Relaxed surfaces of MgTiN2 (R-3m)

Miller indices refer to the conventional cell with roughly a = 3.0 Å, c = 15.0 Å. A slab's termination, or an adsorbate's site, needn't be the most stable one. Unless it was free, the lattice is the bulk crystal's, which may come from another functional.

A (10-14) slab (7 Mg, 14 N and 7 Ti atoms), relaxed in r2SCAN+rVV10:
28
Lattice="3.0053 0 0 0 6.0608 0 0 0 27.6184" pbc="T T F"
N 0 3.223 7.346
Mg 1.503 1.617 7.365
Ti 1.503 4.555 7.533
N 0 6.056 7.479
Ti 0 0.121 9.482
N 1.503 4.664 9.467
N 1.503 1.486 9.596
Mg 0 3.078 9.558
N 0 0.111 11.618
Ti 1.503 1.524 11.695
N 0 2.977 11.735
Mg 1.503 4.577 11.663
Mg 0 0 13.809
N 1.503 1.597 13.75
Ti 0 3.03 13.809
N 1.503 4.464 13.868
N 0 3.084 15.884
Ti 1.503 4.537 15.923
Mg 1.503 1.484 15.955
N 0 5.95 16.001
N 1.503 4.575 18.023
Mg 0 2.983 18.06
Ti 0 5.94 18.136
N 1.503 1.397 18.152
N 0 0.005 20.139
Ti 1.503 1.506 20.086
N 0 2.838 20.272
Mg 1.503 4.444 20.254

A (10-14) slab (10 Mg, 20 N and 10 Ti atoms), relaxed in r2SCAN+rVV10 with the first 10 atoms held:
40
Lattice="3.0053 0 0 0 6.0608 0 0 0 34.0199" pbc="T T F"
N 1.503 4.463 13.867
Mg 1.503 1.49 15.943
N 0 3.088 15.885
Ti 1.503 4.521 15.943
N 0 5.953 16.001
N 1.503 4.578 18.019
N 1.503 1.383 18.135
Mg 0 2.98 18.077
Ti 0 6.011 18.077
N 0 0.008 20.153
N 0 3.224 7.345
Mg 1.503 1.618 7.364
Ti 1.503 4.557 7.532
N 0 6.058 7.478
Ti 0 0.124 9.48
N 1.503 4.665 9.466
N 1.503 1.488 9.594
Mg 0 3.079 9.557
N 0 0.111 11.617
Ti 1.503 1.521 11.698
N 0 2.978 11.734
Mg 1.503 4.578 11.662
N 1.503 1.596 13.75
Ti 0 3.041 13.801
Mg 0 6.058 13.811
Ti 1.503 1.43 20.218
Mg 1.503 4.473 20.209
N 0 2.875 20.27
N 1.503 1.493 22.286
Ti 0 2.949 22.322
N 1.503 4.359 22.403
Mg 0 5.953 22.358
N 0 2.983 24.426
Mg 1.503 1.392 24.463
Ti 1.503 4.347 24.54
N 0 5.866 24.554
N 1.503 4.474 26.542
Ti 0 5.975 26.488
N 1.503 1.246 26.675
Mg 0 2.852 26.656
